Relaxed structures: F-43m ZnTe(111)A on P-3m1 SrMg2As2(0001)

4 cells of ZnTe(111)A on 4 of SrMg2As2(0001), with [1-10] along [11-20]; the film is strained by +2.3% and +2.3% in the plane and −1.1% along its normal. The learned potential PET-MAD placed the film on the substrate, for up to three pairs of terminations. DFT then relaxed up to 6 Å on each side of the interface, with the rest of the substrate held and the rest of the film rigid, and the same atoms of each slab alone.

The interface (24 As, 24 Mg, 12 Sr, 28 Te and 28 Zn atoms), relaxed in r2SCAN+rVV10:
116
Lattice="8.804 0 0 -4.402 7.6245 0 0 0 60.48" pbc="T T F"
Mg 2.197 1.274 7.859
Mg 6.599 1.274 7.859
Mg -0.004 5.087 7.859
Mg 4.398 5.087 7.859
As -0.003 2.544 8.445
As 4.399 2.544 8.445
As -2.204 6.356 8.445
As 2.198 6.356 8.445
Sr 0.001 0.004 10.456
Sr 4.403 0.004 10.456
Sr -2.2 3.816 10.456
Sr 2.202 3.816 10.456
As 2.201 1.271 12.375
As 6.603 1.271 12.375
As 0 5.083 12.375
As 4.402 5.083 12.375
Mg 0 2.542 13.182
Mg 4.402 2.542 13.182
Mg -2.201 6.354 13.182
Mg 2.201 6.354 13.182
Mg 2.201 1.271 15.08
Mg 6.603 1.271 15.08
Mg 0 5.083 15.08
Mg 4.402 5.083 15.08
As 0 2.542 15.887
As 4.402 2.542 15.887
As -2.201 6.354 15.887
As 2.201 6.354 15.887
Sr 0 0 17.825
Sr 4.402 0 17.825
Sr -2.201 3.812 17.825
Sr 2.201 3.812 17.825
As 2.201 1.271 19.764
As 6.603 1.271 19.764
As 0 5.083 19.764
As 4.402 5.083 19.764
Mg 0 2.542 20.57
Mg 4.402 2.542 20.57
Mg -2.201 6.354 20.57
Mg 2.201 6.354 20.57
Mg 2.201 1.271 22.469
Mg 6.603 1.271 22.469
Mg 0 5.083 22.469
Mg 4.402 5.083 22.469
As -0.001 2.53 23.272
As 4.401 2.538 23.276
As -2.212 6.359 23.273
As 2.21 6.358 23.273
Sr 4.401 0.002 25.179
Sr 2.2 3.804 25.178
Sr 6.594 3.809 25.178
Sr 4.397 7.618 25.248
As -0.003 5.077 26.866
As 2.184 1.257 27.218
As 6.616 1.254 27.216
As 4.401 5.098 27.216
Mg 4.401 2.539 27.863
Mg -0.002 2.69 27.884
Mg -2.068 6.273 27.887
Mg 2.063 6.269 27.893
Zn 2.106 1.216 29.812
Zn 6.715 1.215 29.811
Zn 4.413 5.202 29.811
Te 4.411 2.544 30.689
Te 0.007 2.626 30.67
Te -2.124 6.32 30.672
Te 2.151 6.323 30.674
Zn 0 2.524 33.305
Zn -2.208 6.347 33.305
Zn 2.203 6.348 33.308
Zn 4.402 2.535 33.357
Te -2.197 3.805 34.115
Te 2.194 3.806 34.115
Te -0.004 7.615 34.115
Te 4.398 7.615 34.114
Zn 2.197 3.802 36.753
Zn 6.599 3.802 36.753
Zn -0.004 7.614 36.753
Zn 4.398 7.614 36.753
Te 2.196 1.259 37.585
Te 6.598 1.259 37.585
Te -0.005 5.072 37.585
Te 4.397 5.072 37.585
Zn 2.197 1.26 40.226
Zn 6.599 1.26 40.226
Zn -0.004 5.072 40.226
Zn 4.398 5.072 40.226
Te -0.005 2.53 41.058
Te 4.397 2.53 41.058
Te -2.206 6.342 41.058
Te 2.196 6.342 41.058
Zn -0.004 2.531 43.699
Zn 4.398 2.531 43.699
Zn -2.205 6.343 43.699
Zn 2.197 6.343 43.699
Te 2.196 3.801 44.531
Te 6.598 3.801 44.531
Te -0.005 7.613 44.531
Te 4.397 7.613 44.531
Zn 2.197 3.802 47.172
Zn 6.599 3.802 47.172
Zn -0.004 7.614 47.172
Zn 4.398 7.614 47.172
Te 2.195 1.262 47.712
Te 6.597 1.259 48.078
Te -0.006 5.072 48.075
Te 4.396 5.074 48.079
Zn 2.171 1.286 50.197
Zn 6.586 1.108 50.775
Zn 0.129 5.168 50.772
Zn 4.247 5.167 50.774
Te 0.069 2.491 51.536
Te 4.297 2.49 51.527
Te -2.215 6.455 51.528
Te 2.187 6.356 51.835
Zn 2.188 1.267 52.621

The strained slab of F-43m ZnTe(111)A alone (28 Te and 28 Zn atoms), relaxed in r2SCAN+rVV10:
56
Lattice="8.804 0 0 -4.402 7.6245 0 0 0 35.84" pbc="T T F"
Zn 2.04 1.166 6.901
Zn 6.742 1.18 6.901
Te -0.009 2.706 6.919
Zn 4.403 5.261 6.901
Te -2.033 6.247 6.918
Te 2.044 6.263 6.918
Te 4.393 2.537 6.957
Zn -0.004 2.541 9.571
Zn 4.397 2.534 9.643
Zn -2.196 6.341 9.57
Zn 2.19 6.343 9.571
Te 2.195 3.805 10.446
Te 6.604 3.804 10.446
Te -0.001 7.612 10.447
Te 4.402 7.614 10.43
Zn 2.197 3.802 13.08
Zn 6.599 3.802 13.08
Zn -0.004 7.614 13.08
Zn 4.398 7.614 13.08
Te 2.196 1.259 13.912
Te 6.598 1.259 13.912
Te -0.005 5.072 13.912
Te 4.397 5.072 13.912
Zn 2.197 1.26 16.553
Zn 6.599 1.26 16.553
Zn -0.004 5.072 16.553
Zn 4.398 5.072 16.553
Te -0.005 2.53 17.385
Te 4.397 2.53 17.385
Te -2.206 6.342 17.385
Te 2.196 6.342 17.385
Zn -0.004 2.531 20.026
Zn 4.398 2.531 20.026
Zn -2.205 6.343 20.026
Zn 2.197 6.343 20.026
Te 2.196 3.801 20.858
Te 6.598 3.801 20.858
Te -0.005 7.613 20.858
Te 4.397 7.613 20.858
Zn 2.197 3.802 23.499
Zn 6.599 3.802 23.499
Zn -0.004 7.614 23.499
Zn 4.398 7.614 23.499
Te 2.195 1.262 24.04
Te 6.597 1.259 24.405
Te -0.006 5.072 24.403
Te 4.396 5.074 24.406
Zn 2.171 1.286 26.524
Zn 6.586 1.108 27.102
Zn 0.129 5.168 27.099
Zn 4.247 5.167 27.101
Te 0.069 2.491 27.864
Te 4.297 2.49 27.854
Te -2.215 6.455 27.855
Te 2.187 6.356 28.163
Zn 2.188 1.267 28.948

The interface (24 As, 24 Mg, 12 Sr, 28 Te and 28 Zn atoms), relaxed in r2SCAN+rVV10:
116
Lattice="8.804 0 0 -4.402 7.6245 0 0 0 60.48" pbc="T T F"
Mg 2.197 1.274 7.638
Mg 6.599 1.274 7.638
Mg -0.004 5.087 7.638
Mg 4.398 5.087 7.638
As -0.003 2.544 8.224
As 4.399 2.544 8.224
As -2.204 6.356 8.224
As 2.198 6.356 8.224
Sr 0.001 0.004 10.235
Sr 4.403 0.004 10.235
Sr -2.2 3.816 10.235
Sr 2.202 3.816 10.235
As 2.201 1.271 12.154
As 6.603 1.271 12.154
As 0 5.083 12.154
As 4.402 5.083 12.154
Mg 0 2.542 12.96
Mg 4.402 2.542 12.96
Mg -2.201 6.354 12.96
Mg 2.201 6.354 12.96
Mg 2.201 1.271 14.859
Mg 6.603 1.271 14.859
Mg 0 5.083 14.859
Mg 4.402 5.083 14.859
As 0 2.542 15.665
As 4.402 2.542 15.665
As -2.201 6.354 15.665
As 2.201 6.354 15.665
Sr 0 0 17.604
Sr 4.402 0 17.604
Sr -2.201 3.812 17.604
Sr 2.201 3.812 17.604
As 2.201 1.271 19.542
As 6.603 1.271 19.542
As 0 5.083 19.542
As 4.402 5.083 19.542
Mg 0 2.542 20.349
Mg 4.402 2.542 20.349
Mg -2.201 6.354 20.349
Mg 2.201 6.354 20.349
Mg 2.201 1.271 22.247
Mg 6.603 1.271 22.247
Mg 0 5.083 22.247
Mg 4.402 5.083 22.247
As 0.024 2.557 23.031
As -2.213 6.349 23.04
As 4.381 2.568 23.065
As 2.212 6.324 23.066
Sr 0.062 0.075 24.915
Sr -2.106 3.836 24.918
Sr -0.06 7.591 24.965
Sr 2.13 3.775 25.076
As 6.596 1.273 26.286
As 2.193 1.289 27.084
As 0.009 5.077 27.101
Mg -0.185 2.441 27.726
Mg 4.576 2.339 27.841
Mg 2.108 6.617 27.849
Mg -2.092 6.424 27.857
As 4.402 5.088 28.174
Te 6.637 1.304 29.497
Zn 4.527 5.118 30.576
Zn 6.804 1.385 31.97
Zn 2.181 1.305 32.142
Zn 0.016 5.053 32.141
Te 2.348 3.899 32.245
Te 6.509 3.97 32.409
Te -4.313 7.478 32.417
Te 4.467 0.04 32.47
Zn 2.288 3.869 34.981
Zn 0.082 0.017 35.052
Zn 4.454 0.036 35.098
Zn -2.153 3.887 35.051
Te 0.065 2.588 35.88
Te 4.467 2.588 35.88
Te -2.136 6.4 35.88
Te 2.266 6.4 35.88
Zn 0.065 2.59 38.521
Zn 4.467 2.59 38.521
Zn -2.136 6.402 38.521
Zn 2.266 6.402 38.521
Te 2.266 1.317 39.353
Te 6.668 1.317 39.353
Te 0.065 5.13 39.353
Te 4.467 5.13 39.353
Zn 2.266 1.319 41.994
Zn 6.668 1.319 41.994
Zn 0.065 5.131 41.994
Zn 4.467 5.131 41.994
Te 0.065 0.047 42.826
Te 4.467 0.047 42.826
Te -2.136 3.859 42.826
Te 2.266 3.859 42.826
Zn 0.065 0.048 45.467
Zn 4.467 0.048 45.467
Zn -2.136 3.861 45.467
Zn 2.266 3.861 45.467
Te 0.065 2.588 46.299
Te 4.467 2.588 46.299
Te -2.136 6.4 46.299
Te 2.266 6.4 46.299
Zn 0.053 2.588 48.931
Zn 4.457 2.608 48.942
Zn -2.169 6.389 48.943
Zn 2.273 6.391 48.943
Te 4.453 5.126 49.743
Te 2.267 1.309 49.776
Te 6.644 1.309 49.781
Te 0.052 5.141 49.775
Zn 1.722 1.617 52.325
Zn 7.177 1.621 52.336
Zn 0.043 4.519 52.328
Zn 4.442 5.131 52.375
Te 0.046 0.002 53.442
Te -2.199 3.88 53.435
Te 2.284 3.876 53.438

The strained slab of F-43m ZnTe(111)A alone (28 Te and 28 Zn atoms), relaxed in r2SCAN+rVV10:
56
Lattice="8.804 0 0 -4.402 7.6245 0 0 0 38.4" pbc="T T F"
Te 5.273 1.872 7.332
Zn 3.579 1.854 9.177
Zn 6.69 1.206 9.383
Te 0.292 0.404 10.305
Zn 4.722 5.482 10.269
Zn 0.229 5.165 10.383
Te -1.993 3.899 10.547
Te 2.568 3.972 10.491
Te 4.681 0.058 10.769
Zn 0.258 0.217 13.001
Zn -1.91 4.004 13.194
Zn 2.475 3.98 13.203
Zn 4.671 0.176 13.348
Te 0.273 2.727 14.023
Te 4.675 2.727 14.023
Te -1.928 6.54 14.023
Te 2.474 6.54 14.023
Zn 0.273 2.729 16.664
Zn 4.675 2.729 16.664
Zn -1.928 6.541 16.664
Zn 2.474 6.541 16.664
Te 2.474 1.456 17.496
Te 6.876 1.456 17.496
Te 0.273 5.269 17.496
Te 4.675 5.269 17.496
Zn 2.474 1.458 20.137
Zn 6.876 1.458 20.137
Zn 0.273 5.27 20.137
Zn 4.675 5.27 20.137
Te 0.273 0.186 20.969
Te 4.675 0.186 20.969
Te -1.928 3.998 20.969
Te 2.474 3.998 20.969
Zn 0.273 0.187 23.61
Zn 4.675 0.187 23.61
Zn -1.928 4 23.61
Zn 2.474 4 23.61
Te 0.273 2.727 24.442
Te 4.675 2.727 24.442
Te -1.928 6.54 24.442
Te 2.474 6.54 24.442
Zn 0.261 2.727 27.074
Zn 4.665 2.748 27.085
Zn -1.96 6.528 27.086
Zn 2.481 6.53 27.086
Te 2.476 1.448 27.919
Te 6.852 1.448 27.924
Te 0.26 5.281 27.918
Te 4.661 5.265 27.886
Zn 1.93 1.756 30.468
Zn 7.385 1.761 30.479
Zn 0.252 4.658 30.471
Zn 4.65 5.27 30.518
Te 0.254 0.141 31.585
Te -1.99 4.019 31.578
Te 2.492 4.015 31.581
